Relaxed structures: I4/mmm In(110) on Fm-3m TaN(100)

8 cells of In(110) on 9 of TaN(100), with [001] along [011]; the film is strained by −0.5% and −1.4% in the plane and +2.4% along its normal. The learned potential PET-MAD placed the film on the substrate, for up to three pairs of terminations. DFT then relaxed up to 6 Å on each side of the interface, with the rest of the substrate held and the rest of the film rigid, and the same atoms of each slab alone.

The interface (In40N54Ta54), relaxed in r2SCAN+rVV10:
148
Lattice="9.3095 0 0 0 9.3095 0 0 0 38.4" pbc="T T F"
N 2.826 3.003 7.419
N 5.929 3.003 7.419
N 9.032 3.003 7.419
N 2.826 6.106 7.419
N 5.929 6.106 7.419
N 9.032 6.106 7.419
N 2.826 9.209 7.419
N 5.929 9.209 7.419
N 9.032 9.209 7.419
Ta 1.272 1.448 7.78
Ta 4.376 1.448 7.78
Ta 7.479 1.448 7.78
Ta 1.272 4.551 7.78
Ta 4.376 4.551 7.78
Ta 7.479 4.551 7.78
Ta 1.272 7.654 7.78
Ta 4.376 7.654 7.78
Ta 7.479 7.654 7.78
Ta 2.865 3.025 9.705
Ta 5.969 3.025 9.705
Ta 9.072 3.025 9.705
Ta 2.865 6.128 9.705
Ta 5.969 6.128 9.705
Ta 9.072 6.128 9.705
Ta 2.865 9.231 9.705
Ta 5.969 9.231 9.705
Ta 9.072 9.231 9.705
N 1.314 1.476 9.956
N 4.418 1.476 9.956
N 7.521 1.476 9.956
N 1.314 4.58 9.956
N 4.418 4.58 9.956
N 7.521 4.58 9.956
N 1.314 7.683 9.956
N 4.418 7.683 9.956
N 7.521 7.683 9.956
N 2.802 3.011 11.96
N 5.905 3.011 11.96
N 9.009 3.011 11.96
N 2.802 6.114 11.96
N 5.905 6.114 11.96
N 9.009 6.114 11.96
N 2.802 9.217 11.96
N 5.905 9.217 11.96
N 9.009 9.217 11.96
Ta 1.259 1.462 12.171
Ta 4.362 1.462 12.171
Ta 7.465 1.462 12.171
Ta 1.259 4.565 12.171
Ta 4.362 4.565 12.171
Ta 7.465 4.565 12.171
Ta 1.259 7.668 12.171
Ta 4.362 7.668 12.171
Ta 7.465 7.668 12.171
Ta 3.07 0.188 14.15
Ta 6.166 0.2 14.124
Ta 9.291 0.178 14.139
Ta 3.076 3.277 14.147
Ta 6.164 3.285 14.15
Ta 9.296 3.274 14.15
Ta -0.001 6.365 14.13
Ta 3.084 6.363 14.15
Ta 6.178 6.372 14.128
N 7.724 1.736 14.416
N 7.737 4.817 14.407
N 1.538 7.921 14.42
N 4.616 7.937 14.396
N 7.727 7.926 14.38
N 1.52 1.724 14.479
N 4.611 1.731 14.475
N 1.529 4.811 14.479
N 4.616 4.815 14.474
N 6.141 0.083 16.374
N 9.176 0.072 16.39
N 6.075 6.286 16.352
N 9.189 6.358 16.387
N 3.04 0.09 16.462
N 3.038 3.226 16.531
N 6.17 3.219 16.463
N 9.201 3.24 16.464
N 3.018 6.365 16.459
Ta 7.652 4.835 16.648
Ta 4.616 7.847 16.628
Ta 7.584 7.812 16.583
Ta 4.631 1.621 16.72
Ta 7.697 1.597 16.651
Ta 1.459 1.656 16.731
Ta 1.428 4.815 16.725
Ta 4.581 4.779 16.731
Ta 1.391 7.899 16.659
Ta 0.005 0.157 18.632
Ta 6.188 0.217 18.634
Ta 0.03 6.364 18.644
Ta 6.225 6.377 18.635
Ta 3.059 0.292 18.745
Ta 0.089 3.252 18.748
Ta 3.081 3.277 18.706
Ta 6.022 3.277 18.744
Ta 3.092 6.223 18.744
N 4.56 7.925 18.719
N 7.745 7.93 18.689
N 7.734 1.807 18.76
N 7.745 4.733 18.752
N 1.635 7.915 18.774
N 1.533 1.731 19.03
N 4.603 1.721 19.009
N 1.534 4.795 19.023
N 4.641 4.834 19.019
In 5.622 7.993 21.439
In 7.802 0.74 21.469
In 7.677 5.815 21.47
In 0.551 7.868 21.485
In 3.051 0.333 21.702
In 6.016 3.242 21.7
In 0.135 3.312 21.705
In 3.132 6.213 21.699
In 3.075 3.274 22.222
In 0.867 1.057 23.927
In 5.294 1.052 23.924
In 0.871 5.483 23.93
In 5.301 5.484 23.928
In 7.729 7.927 24.008
In 7.732 3.262 24.194
In 3.082 7.919 24.192
In 3.081 0.93 26.293
In 7.736 0.93 26.293
In 0.753 3.258 26.293
In 5.408 3.258 26.293
In 3.081 5.585 26.293
In 7.736 5.585 26.293
In 0.753 7.912 26.293
In 5.408 7.912 26.293
In 0.753 0.924 28.651
In 5.408 0.924 28.651
In 3.08 3.252 28.651
In 7.735 3.252 28.651
In 0.753 5.579 28.651
In 5.408 5.579 28.651
In 3.08 7.906 28.651
In 7.735 7.906 28.651
In 3.08 0.928 31.027
In 7.735 0.928 31.027
In 0.753 3.256 31.027
In 5.408 3.256 31.027
In 3.08 5.583 31.027
In 7.735 5.583 31.027
In 0.753 7.91 31.027
In 5.408 7.91 31.027

The strained slab of I4/mmm In(110) alone (In40), relaxed in r2SCAN+rVV10:
40
Lattice="9.3095 0 0 0 9.3095 0 0 0 23.04" pbc="T T F"
In 2.834 0.672 6.786
In 7.489 0.672 6.786
In 0.507 3 6.786
In 5.161 3 6.786
In 2.834 5.327 6.786
In 7.489 5.327 6.786
In 0.507 7.655 6.786
In 5.161 7.655 6.786
In 0.507 0.671 9.162
In 5.161 0.671 9.162
In 2.834 2.998 9.162
In 7.489 2.998 9.162
In 0.507 5.326 9.162
In 5.161 5.326 9.162
In 2.834 7.653 9.162
In 7.489 7.653 9.162
In 2.836 0.672 11.52
In 7.49 0.672 11.52
In 0.508 3 11.52
In 5.163 3 11.52
In 2.836 5.327 11.52
In 7.49 5.327 11.52
In 0.508 7.654 11.52
In 5.163 7.654 11.52
In 0.508 0.666 13.878
In 5.162 0.666 13.878
In 2.835 2.994 13.878
In 7.49 2.994 13.878
In 0.508 5.321 13.878
In 5.162 5.321 13.878
In 2.835 7.648 13.878
In 7.49 7.648 13.878
In 2.835 0.67 16.254
In 7.49 0.67 16.254
In 0.508 2.998 16.254
In 5.163 2.998 16.254
In 2.835 5.325 16.254
In 7.49 5.325 16.254
In 0.508 7.652 16.254
In 5.163 7.652 16.254
